Relaxed structures from a DFT study of an adlayer of iPr-amd on Co(0001)

They can include metastable forms and reference structures, such as a clean host or a free molecule. Learned potentials proposed many of the starting structures, and made any amorphous part.

A slab (C16Co100H34N4, net moment 163.7 μB), relaxed in rev-vdW-DF2 with the first 50 atoms held:
154
Lattice="12.3913 0 0 -6.1956 10.7311 0 0 0 25" pbc="T T F"
Co 0 1.431 6
Co 2.478 1.431 6
Co 4.956 1.431 6
Co 7.435 1.431 6
Co 9.913 1.431 6
Co -1.239 3.577 6
Co 1.239 3.577 6
Co 3.717 3.577 6
Co 6.196 3.577 6
Co 8.674 3.577 6
Co -2.478 5.723 6
Co 0 5.723 6
Co 2.478 5.723 6
Co 4.957 5.723 6
Co 7.435 5.723 6
Co -3.717 7.87 6
Co -1.239 7.87 6
Co 1.239 7.87 6
Co 3.717 7.87 6
Co 6.196 7.87 6
Co -4.957 10.016 6
Co -2.478 10.016 6
Co 0 10.016 6
Co 2.478 10.016 6
Co 4.957 10.016 6
Co 1.239 0.715 8.001
Co 3.717 0.715 8.001
Co 6.196 0.715 8.001
Co 8.674 0.715 8.001
Co 11.152 0.715 8.001
Co 0 2.862 8.001
Co 2.478 2.862 8.001
Co 4.957 2.862 8.001
Co 7.435 2.862 8.001
Co 9.913 2.862 8.001
Co -1.239 5.008 8.001
Co 1.239 5.008 8.001
Co 3.717 5.008 8.001
Co 6.196 5.008 8.001
Co 8.674 5.008 8.001
Co -2.478 7.154 8.001
Co 0 7.154 8.001
Co 2.478 7.154 8.001
Co 4.957 7.154 8.001
Co 7.435 7.154 8.001
Co -3.717 9.3 8.001
Co -1.239 9.3 8.001
Co 1.239 9.3 8.001
Co 3.717 9.3 8.001
Co 6.196 9.3 8.001
Co -0.006 1.437 10.018
Co 7.414 1.418 10.05
Co 9.911 1.43 10.023
Co -1.228 3.592 10.044
Co 6.183 3.571 10.02
Co 8.682 3.571 10.017
Co 4.947 5.722 10.024
Co 7.433 5.722 10.014
Co -3.688 7.848 10.047
Co -1.24 7.856 10.044
Co 1.238 7.874 10.012
Co 3.731 7.874 10.028
Co 6.204 7.864 10.034
Co -4.953 10.001 10.017
Co -2.478 10.026 10.037
Co -0.006 10.029 10.033
Co 2.485 10.017 10.027
Co 4.96 10.016 10.036
Co 2.484 1.446 10.072
Co 4.939 1.421 10.096
Co 1.264 3.58 10.078
Co 3.705 3.561 10.066
Co -2.459 5.73 10.076
Co -0.005 5.707 10.095
Co 2.46 5.719 10.05
Co 1.175 0.677 11.92
Co 7.473 2.884 11.931
Co 6.179 5.032 11.946
Co 8.624 4.999 11.931
Co 2.534 7.208 11.933
Co -1.237 9.293 11.94
Co 1.233 9.361 11.944
Co 8.672 0.715 11.973
Co 11.133 0.717 11.968
Co 0.004 2.846 11.952
Co 9.907 2.827 11.96
Co 5.002 2.917 12.017
Co 3.716 5.01 11.961
Co 7.43 7.144 11.964
Co 0.071 7.226 11.982
Co 4.971 7.152 11.978
Co -3.73 9.237 11.951
Co 3.725 9.323 11.978
Co 6.185 9.284 11.966
Co 3.606 0.61 12.124
Co 6.176 0.754 12.089
Co 2.514 2.846 12.145
Co -1.312 4.912 12.144
Co 1.258 5.051 12.092
Co -2.405 7.146 12.114
N 5.418 1.831 13.605
N 0.538 6.205 13.58
N -1.863 5.97 13.746
N 3.012 1.608 13.774
C 4.277 1.083 14.001
C -0.597 5.465 14.006
H 8.483 5.934 14.011
H 2.085 7.512 13.993
H 7.023 3.027 14.087
H 1.016 1.792 14.204
H -4.645 9.952 14.231
C 1.442 6.833 14.605
C 1.878 1.343 14.736
C 6.316 2.393 14.669
H 9.254 3.591 14.663
H 2.842 5.17 14.654
C -3.025 5.775 14.673
H 7.619 0.646 14.759
H -2.416 9.881 14.82
H -0.696 10.281 14.831
H -1.01 3.543 14.934
H 0.685 4.031 14.887
H 5.011 4.094 15.012
C -0.333 4.395 15.042
H -0.053 8.347 14.992
C -1.699 10.689 14.986
C -4.738 10.64 15.091
H -2.953 7.885 15.166
C 2.405 5.907 15.348
C 7.178 1.39 15.442
C 9.135 4.433 15.363
H -5.805 10.656 15.362
C 5.53 3.318 15.595
C 0.652 7.722 15.557
H 8.093 4.434 15.71
C -3.03 6.92 15.685
H 2.44 3.165 15.804
H 3.231 6.514 15.754
H 8.004 1.934 15.925
H -4.178 10.228 15.941
H 4.413 0.291 16.036
C 2.109 2.143 16.02
H -0.411 4.784 16.074
H 1.336 8.376 16.12
H 6.623 0.87 16.235
H 4.785 2.755 16.174
H 9.774 4.278 16.241
H 1.929 5.383 16.189
H 6.202 3.806 16.316
H -3.968 6.905 16.261
H 0.083 7.124 16.286
H -2.189 6.831 16.391
H 1.171 2.188 16.595
H 2.862 1.659 16.66

A slab (C16Co100H34N4, net moment 164.3 μB), relaxed in rev-vdW-DF2 with the first 50 atoms held:
154
Lattice="12.3913 0 0 -6.1956 10.7311 0 0 0 25" pbc="T T F"
Co 0 1.431 6
Co 2.478 1.431 6
Co 4.956 1.431 6
Co 7.435 1.431 6
Co 9.913 1.431 6
Co -1.239 3.577 6
Co 1.239 3.577 6
Co 3.717 3.577 6
Co 6.196 3.577 6
Co 8.674 3.577 6
Co -2.478 5.723 6
Co 0 5.723 6
Co 2.478 5.723 6
Co 4.957 5.723 6
Co 7.435 5.723 6
Co -3.717 7.87 6
Co -1.239 7.87 6
Co 1.239 7.87 6
Co 3.717 7.87 6
Co 6.196 7.87 6
Co -4.957 10.016 6
Co -2.478 10.016 6
Co 0 10.016 6
Co 2.478 10.016 6
Co 4.957 10.016 6
Co 1.239 0.715 8.001
Co 3.717 0.715 8.001
Co 6.196 0.715 8.001
Co 8.674 0.715 8.001
Co 11.152 0.715 8.001
Co 0 2.862 8.001
Co 2.478 2.862 8.001
Co 4.957 2.862 8.001
Co 7.435 2.862 8.001
Co 9.913 2.862 8.001
Co -1.239 5.008 8.001
Co 1.239 5.008 8.001
Co 3.717 5.008 8.001
Co 6.196 5.008 8.001
Co 8.674 5.008 8.001
Co -2.478 7.154 8.001
Co 0 7.154 8.001
Co 2.478 7.154 8.001
Co 4.957 7.154 8.001
Co 7.435 7.154 8.001
Co -3.717 9.3 8.001
Co -1.239 9.3 8.001
Co 1.239 9.3 8.001
Co 3.717 9.3 8.001
Co 6.196 9.3 8.001
Co 0.005 1.433 10.023
Co 2.492 1.426 10.028
Co 4.976 1.414 10.047
Co 7.422 1.412 10.043
Co 9.897 1.431 10.02
Co -1.242 3.573 10.033
Co 1.244 3.571 10.035
Co 3.717 3.574 10.021
Co 6.197 3.575 10.014
Co 8.673 3.584 10.023
Co -2.478 5.725 10.026
Co -0.001 5.711 10.014
Co 2.475 5.724 10.02
Co 4.953 5.733 10.023
Co -3.735 7.872 10.046
Co -1.248 7.891 10.041
Co 1.239 7.889 10.046
Co -4.961 10.011 10.042
Co 7.432 5.75 10.052
Co 3.728 7.884 10.063
Co 6.196 7.889 10.098
Co -2.46 10.007 10.055
Co 0.006 10.022 10.12
Co 2.481 9.985 10.091
Co 4.945 10.002 10.072
Co 11.141 0.789 11.924
Co 4.933 2.873 11.936
Co 7.456 2.882 11.936
Co 6.192 4.955 11.934
Co -0.015 7.086 11.904
Co 3.718 0.719 11.971
Co 8.676 0.712 11.958
Co 1.267 0.763 11.956
Co 0.002 2.881 11.97
Co 2.483 2.868 11.982
Co 9.902 2.88 11.966
Co -1.258 4.99 11.966
Co 1.244 4.99 11.966
Co 3.692 4.992 11.954
Co 8.676 5.015 11.97
Co -2.526 7.144 11.952
Co 2.491 7.136 11.95
Co 4.941 7.083 12.017
Co -3.692 9.315 11.961
Co 6.214 0.752 12.095
Co 7.397 7.15 12.096
Co 1.223 9.245 12.12
Co -1.221 9.262 12.105
Co 3.753 9.257 12.135
Co 6.237 9.445 12.121
N 6.084 7.271 13.613
H -0.141 7.012 13.708
N 5.063 9.463 13.752
N -0.056 9.1 13.874
H 10.163 0.444 14.049
H 6.417 2.704 13.978
C 6.151 8.638 14.005
N 6.244 0.67 14.052
H 5.881 5.272 14.084
H 0.254 1.153 14.38
C -0.105 7.764 14.545
H 2.042 7.587 14.633
C 6.024 6.209 14.672
H -2.26 7.8 14.72
C -0.068 10.232 14.653
C 4.686 10.596 14.671
C 6.346 1.95 14.796
H -4.815 10.049 14.825
H 8.504 1.87 14.88
H 4.195 2.192 14.939
H 8.177 5.927 14.856
H 3.882 6.404 14.919
H -4.314 8.358 14.884
C -5.17 9.029 15.004
C -0.471 0.88 15.165
C -1.397 7.426 15.294
C 1.175 7.355 15.273
H -1.012 1.804 15.426
H -1.491 6.329 15.355
H 1.161 6.266 15.436
C 7.289 5.996 15.504
C 4.785 6.384 15.544
H 3.067 9.396 15.49
C 7.665 2.09 15.561
C 5.086 2.351 15.569
H 5.137 3.426 15.799
C 3.897 10.019 15.846
H 7.786 3.126 15.904
H 7.185 5.044 16.046
H 6.861 8.96 16.047
H 0.071 0.543 16.06
H 4.834 7.319 16.122
C -0.307 10.137 16.14
H 1.323 7.839 16.249
H 4.699 5.553 16.261
H 7.446 6.778 16.258
H -1.445 7.824 16.316
H -1.393 10.102 16.324
H 7.747 1.435 16.439
H 9.688 0.108 16.456
H 4.949 1.816 16.517
H 4.546 9.41 16.495
H 0.134 9.24 16.578
H 6.287 0.27 16.671

A slab (C24Co100H51N6, net moment 163.5 μB), relaxed in rev-vdW-DF2 with the first 50 atoms held:
181
Lattice="12.3913 0 0 -6.1956 10.7311 0 0 0 25" pbc="T T F"
Co 0 1.431 6
Co 2.478 1.431 6
Co 4.956 1.431 6
Co 7.435 1.431 6
Co 9.913 1.431 6
Co -1.239 3.577 6
Co 1.239 3.577 6
Co 3.717 3.577 6
Co 6.196 3.577 6
Co 8.674 3.577 6
Co -2.478 5.723 6
Co 0 5.723 6
Co 2.478 5.723 6
Co 4.957 5.723 6
Co 7.435 5.723 6
Co -3.717 7.87 6
Co -1.239 7.87 6
Co 1.239 7.87 6
Co 3.717 7.87 6
Co 6.196 7.87 6
Co -4.957 10.016 6
Co -2.478 10.016 6
Co 0 10.016 6
Co 2.478 10.016 6
Co 4.957 10.016 6
Co 1.239 0.715 8.001
Co 3.717 0.715 8.001
Co 6.196 0.715 8.001
Co 8.674 0.715 8.001
Co 11.152 0.715 8.001
Co 0 2.862 8.001
Co 2.478 2.862 8.001
Co 4.957 2.862 8.001
Co 7.435 2.862 8.001
Co 9.913 2.862 8.001
Co -1.239 5.008 8.001
Co 1.239 5.008 8.001
Co 3.717 5.008 8.001
Co 6.196 5.008 8.001
Co 8.674 5.008 8.001
Co -2.478 7.154 8.001
Co 0 7.154 8.001
Co 2.478 7.154 8.001
Co 4.957 7.154 8.001
Co 7.435 7.154 8.001
Co -3.717 9.3 8.001
Co -1.239 9.3 8.001
Co 1.239 9.3 8.001
Co 3.717 9.3 8.001
Co 6.196 9.3 8.001
Co 4.991 1.417 10.014
Co 7.454 1.412 10.046
Co 9.902 1.412 10.033
Co -1.222 3.573 10.021
Co 3.701 3.559 10.019
Co 6.198 3.577 9.988
Co 8.682 3.588 9.988
Co -2.481 5.737 9.999
Co 0.014 5.701 10.04
Co 2.454 5.717 10.031
Co 4.941 5.732 10.008
Co 7.42 5.755 10.024
Co -3.748 7.881 10.02
Co -1.241 7.87 9.999
Co 1.242 7.894 10.038
Co -2.483 10.005 10.005
Co 0.025 1.439 10.061
Co 2.47 1.42 10.065
Co 1.26 3.574 10.104
Co 3.722 7.882 10.06
Co 6.183 7.896 10.101
Co -4.987 10.035 10.078
Co 0.029 10.028 10.068
Co 2.493 9.995 10.13
Co 4.955 9.997 10.107
Co 3.798 0.671 11.903
Co 11.142 0.777 11.946
Co 4.988 2.865 11.902
Co 7.464 2.915 11.902
Co 9.894 2.868 11.91
Co -1.323 5.045 11.928
Co 3.689 4.985 11.918
Co 6.178 4.953 11.903
Co 8.646 5.038 11.905
Co -0.025 7.129 11.911
Co 2.469 7.121 11.944
Co -2.529 7.193 11.92
Co -3.725 9.311 11.937
Co -1.238 9.273 11.922
Co -0.05 2.911 12.027
Co 4.924 7.041 12.02
Co 8.678 0.712 12.077
Co 1.251 0.795 12.132
Co 6.294 0.771 12.057
Co 2.601 2.816 12.12
Co 1.185 5.001 12.115
Co 7.39 7.149 12.05
Co 1.223 9.241 12.109
Co 3.78 9.229 12.159
Co 6.222 9.432 12.225
H 4.462 0.165 13.619
N 6.125 7.084 13.59
N 0.67 3.831 13.686
H -2.066 4.676 13.74
N 1.994 1.815 13.804
H 7.436 2.94 13.907
H -0.058 7.493 13.859
N 5.041 9.222 13.855
N 7.301 0.878 13.987
C 1.911 3.193 13.966
H 5.993 5.079 14.04
C 6.162 8.423 14.04
N 0.759 9.337 14.045
H 4.737 1.806 14.322
H 9.664 2.095 14.343
H -0.861 5.89 14.309
H 2.948 4.985 14.435
H 8.405 5.911 14.365
C 4.243 0.847 14.49
H 3.718 10.642 14.495
H -3.833 10.695 14.543
H -0.051 0.938 14.581
C -1.355 4.948 14.564
C 6.253 6.001 14.616
C 7.544 2.16 14.704
H -0.877 2.892 14.72
H 2.336 7.381 14.695
C 0.31 8.106 14.72
C 0.961 10.469 14.709
C 2.767 0.961 14.756
H 3.898 3.529 14.769
C -0.349 3.85 14.799
C 2.893 3.961 14.829
H -4.225 8.301 14.774
C 4.602 10.154 14.94
H -1.74 8.741 15.052
C 7.205 8.727 15.09
C 8.979 2.3 15.185
C 7.662 5.778 15.17
H -5.061 9.795 15.212
H 4.729 0.327 15.325
H 1.156 6.215 15.299
H 4.241 6.406 15.335
C 1.435 7.274 15.322
C 11.752 0.515 15.408
H 5.832 3.33 15.411
H -1.999 5.112 15.441
H 9.162 3.322 15.539
H 7.741 4.755 15.548
C -0.933 8.238 15.609
C 5.224 6.133 15.738
C 6.542 2.593 15.807
H 11.171 1.319 15.875
H 2.604 4.028 15.889
H -1.293 7.235 15.875
H 3.463 8.569 15.926
H 9.22 1.616 16.009
H 7.915 6.451 16
H 6.945 8.312 16.077
H 0.031 0.144 16.19
H 5.95 1.781 16.227
C 4.159 9.37 16.175
C 1.024 10.458 16.225
C 2.559 1.236 16.252
C 0.141 3.929 16.253
H 5.129 5.18 16.28
H 1.675 7.537 16.364
H 1.514 1.425 16.511
H 0.848 3.138 16.51
H 0.588 4.897 16.515
H 5.522 6.891 16.475
H 7.876 0.508 16.612
H 3.172 2.072 16.616
H 7.079 3.066 16.644
H -0.757 8.771 16.551
H 1.393 9.496 16.585
H 5.025 8.937 16.694
H 0.036 10.621 16.677
H 2.875 0.335 16.803
H -0.744 3.793 16.896
H 3.678 10.057 16.886

A slab (C24Co100H51N6, net moment 163.6 μB), relaxed in rev-vdW-DF2 with the first 50 atoms held:
181
Lattice="12.3913 0 0 -6.1956 10.7311 0 0 0 25" pbc="T T F"
Co 0 1.431 6
Co 2.478 1.431 6
Co 4.956 1.431 6
Co 7.435 1.431 6
Co 9.913 1.431 6
Co -1.239 3.577 6
Co 1.239 3.577 6
Co 3.717 3.577 6
Co 6.196 3.577 6
Co 8.674 3.577 6
Co -2.478 5.723 6
Co 0 5.723 6
Co 2.478 5.723 6
Co 4.957 5.723 6
Co 7.435 5.723 6
Co -3.717 7.87 6
Co -1.239 7.87 6
Co 1.239 7.87 6
Co 3.717 7.87 6
Co 6.196 7.87 6
Co -4.957 10.016 6
Co -2.478 10.016 6
Co 0 10.016 6
Co 2.478 10.016 6
Co 4.957 10.016 6
Co 1.239 0.715 8.001
Co 3.717 0.715 8.001
Co 6.196 0.715 8.001
Co 8.674 0.715 8.001
Co 11.152 0.715 8.001
Co 0 2.862 8.001
Co 2.478 2.862 8.001
Co 4.957 2.862 8.001
Co 7.435 2.862 8.001
Co 9.913 2.862 8.001
Co -1.239 5.008 8.001
Co 1.239 5.008 8.001
Co 3.717 5.008 8.001
Co 6.196 5.008 8.001
Co 8.674 5.008 8.001
Co -2.478 7.154 8.001
Co 0 7.154 8.001
Co 2.478 7.154 8.001
Co 4.957 7.154 8.001
Co 7.435 7.154 8.001
Co -3.717 9.3 8.001
Co -1.239 9.3 8.001
Co 1.239 9.3 8.001
Co 3.717 9.3 8.001
Co 6.196 9.3 8.001
Co 4.986 1.409 10.037
Co 7.433 1.415 10.027
Co 9.913 1.427 10.002
Co -1.222 3.578 10.019
Co 3.701 3.553 10.019
Co 6.196 3.575 9.99
Co 8.676 3.593 9.983
Co -2.481 5.744 10
Co 0.013 5.704 10.032
Co 2.455 5.714 10.025
Co 4.943 5.728 10.005
Co 7.42 5.758 10.031
Co -3.748 7.88 10.029
Co -1.241 7.894 10.027
Co 1.242 7.891 10.033
Co -2.463 9.993 10.04
Co 0.024 1.445 10.054
Co 2.474 1.41 10.059
Co 1.258 3.574 10.103
Co 3.727 7.876 10.052
Co 6.186 7.897 10.107
Co -4.986 10.03 10.083
Co 0.014 10.033 10.11
Co 2.491 9.983 10.07
Co 4.956 10.002 10.097
Co 3.786 0.665 11.932
Co 8.707 0.697 11.93
Co 11.148 0.785 11.934
Co 4.981 2.863 11.913
Co 7.47 2.901 11.899
Co 9.885 2.872 11.896
Co 6.181 4.944 11.903
Co -1.321 5.049 11.919
Co 3.686 4.976 11.911
Co 8.645 5.038 11.91
Co -0.013 7.118 11.897
Co 2.475 7.117 11.935
Co -2.528 7.199 11.93
Co -3.726 9.308 11.949
Co -0.052 2.934 12.034
Co 4.929 7.032 12.008
Co 1.226 0.792 12.099
Co 6.291 0.807 12.122
Co 2.59 2.796 12.105
Co 1.195 5.007 12.114
Co 7.391 7.155 12.076
Co 3.754 9.224 12.118
Co -1.173 9.291 12.088
Co 1.245 9.256 12.079
Co 6.196 9.416 12.242
N 6.108 7.097 13.603
N 0.687 3.91 13.714
N 1.834 1.804 13.768
H -0.165 7.221 13.784
N 4.87 9.145 13.832
H -2.168 10.641 13.809
C 1.899 3.187 13.923
H -2.152 4.064 13.895
N 0.195 9.253 13.897
H 10.965 1.316 14.044
H 5.944 5.083 14.024
N 6.66 0.807 14.111
H -1.309 5.621 14.123
C 6.027 8.424 14.086
H 9.015 2.072 14.169
H 6.679 2.848 14.178
H 3.056 4.89 14.449
H 8.318 5.664 14.371
H 3.298 10.275 14.497
H 4.426 1.465 14.595
H 3.96 3.376 14.577
C -1.513 4.64 14.591
C 6.196 5.996 14.618
C 0.109 7.947 14.592
H -4.357 10.675 14.551
C 3.824 0.564 14.694
H 1.643 6.424 14.732
H 2.272 8.068 14.713
C 0.453 10.347 14.68
C 2.361 0.873 14.803
C 2.983 3.841 14.764
H -0.073 0.581 14.889
C 11.235 0.687 14.919
C 6.974 2.043 14.884
C -0.23 3.904 14.902
H -4.404 8.573 14.937
C 4.326 10.085 14.862
H -2.019 7.952 14.961
C 8.47 2.186 15.121
H -0.482 2.846 15.063
C 1.466 7.438 15.115
C 7.589 5.745 15.194
C 6.946 8.752 15.244
H 4.177 6.459 15.268
H 8.705 3.177 15.53
H -2.11 4.829 15.495
C -1.09 7.846 15.547
H -5.548 9.78 15.582
H -2.031 10.712 15.563
C 5.124 6.114 15.704
H 10.954 1.238 15.83
H 8.842 1.439 15.834
H 2.798 3.834 15.848
H 7.584 4.798 15.75
H 7.934 6.525 15.884
H -1.107 6.866 16.04
H 6.738 8.116 16.114
C 6.236 2.339 16.214
H 4.951 5.134 16.171
H 0.689 5.427 16.219
H 1.545 7.406 16.214
H 3.775 8.461 16.234
C 0.702 10.213 16.169
C 2.009 1.241 16.251
H 5.208 1.97 16.255
H 6.192 3.43 16.336
C 0.32 4.399 16.254
H -1.094 8.609 16.334
C 4.192 9.473 16.265
H 0.992 1.636 16.358
H 7.695 0.157 16.483
H 5.411 6.805 16.509
H 0.988 9.207 16.466
H 2.714 1.969 16.677
H 1.112 3.76 16.654
H -0.196 10.491 16.74
H 5.14 9.446 16.816
H 2.083 0.328 16.864
H 3.505 10.102 16.85
H -0.509 4.362 16.979
H 6.775 1.948 17.088

A slab (C24Co100H51N6, net moment 162.8 μB), relaxed in rev-vdW-DF2 with the first 50 atoms held:
181
Lattice="12.3913 0 0 -6.1956 10.7311 0 0 0 25" pbc="T T F"
Co 0 1.431 6
Co 2.478 1.431 6
Co 4.956 1.431 6
Co 7.435 1.431 6
Co 9.913 1.431 6
Co -1.239 3.577 6
Co 1.239 3.577 6
Co 3.717 3.577 6
Co 6.196 3.577 6
Co 8.674 3.577 6
Co -2.478 5.723 6
Co 0 5.723 6
Co 2.478 5.723 6
Co 4.957 5.723 6
Co 7.435 5.723 6
Co -3.717 7.87 6
Co -1.239 7.87 6
Co 1.239 7.87 6
Co 3.717 7.87 6
Co 6.196 7.87 6
Co -4.957 10.016 6
Co -2.478 10.016 6
Co 0 10.016 6
Co 2.478 10.016 6
Co 4.957 10.016 6
Co 1.239 0.715 8.001
Co 3.717 0.715 8.001
Co 6.196 0.715 8.001
Co 8.674 0.715 8.001
Co 11.152 0.715 8.001
Co 0 2.862 8.001
Co 2.478 2.862 8.001
Co 4.957 2.862 8.001
Co 7.435 2.862 8.001
Co 9.913 2.862 8.001
Co -1.239 5.008 8.001
Co 1.239 5.008 8.001
Co 3.717 5.008 8.001
Co 6.196 5.008 8.001
Co 8.674 5.008 8.001
Co -2.478 7.154 8.001
Co 0 7.154 8.001
Co 2.478 7.154 8.001
Co 4.957 7.154 8.001
Co 7.435 7.154 8.001
Co -3.717 9.3 8.001
Co -1.239 9.3 8.001
Co 1.239 9.3 8.001
Co 3.717 9.3 8.001
Co 6.196 9.3 8.001
Co -0.018 1.427 10.017
Co 7.401 1.423 10.014
Co 9.941 1.408 10.016
Co 2.485 1.453 10.045
Co -1.229 3.595 10.046
Co 6.164 3.583 10.016
Co 8.686 3.566 9.992
Co 2.454 5.718 10.038
Co 7.432 5.708 9.989
Co 4.935 5.757 10.034
Co -3.676 7.853 10.013
Co 1.228 7.869 10.014
Co 6.194 7.865 10.038
Co -4.96 9.996 9.998
Co -2.469 10.031 10.015
Co -0.002 10.036 10.029
Co 2.486 10 10.023
Co 4.944 1.431 10.1
Co 1.262 3.575 10.064
Co 3.709 3.563 10.07
Co -2.461 5.731 10.066
Co -0.012 5.707 10.102
Co -1.228 7.854 10.052
Co 3.728 7.903 10.072
Co 4.964 10.003 10.106
Co 1.2 0.676 11.882
Co 8.615 0.727 11.88
Co 0.01 2.842 11.939
Co 9.907 2.817 11.919
Co 7.437 2.91 11.88
Co 3.71 5.021 11.943
Co 6.178 5.048 11.929
Co 8.638 4.974 11.914
Co 7.509 7.104 11.892
Co 2.524 7.191 11.923
Co -3.687 9.236 11.911
Co -1.225 9.289 11.93
Co 1.206 9.329 11.948
Co 0.092 7.2 12.03
Co 6.298 9.209 12.023
Co 3.617 0.623 12.069
Co 11.196 0.665 12.065
Co 6.178 0.762 12.096
Co 2.515 2.847 12.142
Co 5.002 2.914 12.057
Co 1.241 5.01 12.073
Co -2.394 7.145 12.107
Co 4.967 7.224 12.08
Co -1.339 4.916 12.163
Co 3.63 9.383 12.179
N 0.527 6.058 13.604
N 5.399 1.777 13.657
H 8.529 1.781 13.665
N 5.542 8.407 13.714
N 3 1.571 13.753
H 10.221 2.492 13.82
N -1.872 6.09 13.77
N 4.407 10.539 13.792
C 4.251 0.991 13.934
C -0.675 5.427 14.008
H -4.368 9.845 14.027
H 6.391 5.52 14.086
H 2.207 7.084 14.096
C 4.457 9.19 14.108
H 1 1.67 14.179
H -3.738 6.709 14.233
C 9.409 1.921 14.334
H 6.878 2.98 14.419
H 4.748 6.031 14.508
H 7.281 7.68 14.489
H -2.41 9.69 14.5
H 8.433 4.309 14.575
C 1.879 1.212 14.677
H 2.584 4.642 14.671
C 1.464 6.5 14.673
H -0.724 10.148 14.697
C 9.932 0.618 14.842
C 5.802 6.133 14.797
C -2.946 6.201 14.805
C 6.226 7.601 14.791
C -1.752 10.503 14.819
C 6.105 2.324 14.853
H 0.324 3.754 14.869
H 2.519 8.936 14.948
C -4.65 10.472 14.893
H -1.431 3.696 15.044
H -5.735 10.385 14.966
H 4.6 3.871 15.095
C -0.569 4.357 15.068
H 9.07 0.069 15.234
H 7.256 0.492 15.184
H 9.059 2.533 15.168
H 0.312 8.274 15.177
C 3.555 8.696 15.208
H 3.651 7.616 15.305
C 8.799 4.954 15.387
C 2.239 5.399 15.395
H -1.945 7.986 15.564
H -0.68 1.538 15.668
C 5.174 3.171 15.711
C 0.781 7.416 15.682
C 6.784 1.293 15.767
H 5.931 5.699 15.796
H -4.186 10.061 15.801
H 3.12 5.828 15.896
C -2.515 7.132 15.939
H -1.939 10.7 15.889
C 10.88 0.911 16.011
C 2.05 1.882 16.044
H 2.307 2.94 15.954
H 7.934 5.266 15.988
H 9.464 4.393 16.055
H -0.494 4.773 16.089
H 1.646 4.915 16.18
H 0.008 6.869 16.231
H 3.767 9.143 16.19
H 4.476 2.532 16.261
C 6.152 8.081 16.259
H 7.551 1.795 16.377
H 1.499 7.781 16.429
H 6.203 9.163 16.388
H 11.29 0.008 16.476
H 6.073 0.837 16.468
H 5.759 3.729 16.458
H -3.408 7.512 16.456
H 2.829 1.377 16.634
H 1.114 1.794 16.615
H -1.913 6.6 16.691
H 10.332 1.466 16.79
H 5.262 7.702 16.777
H 7.019 7.652 16.784
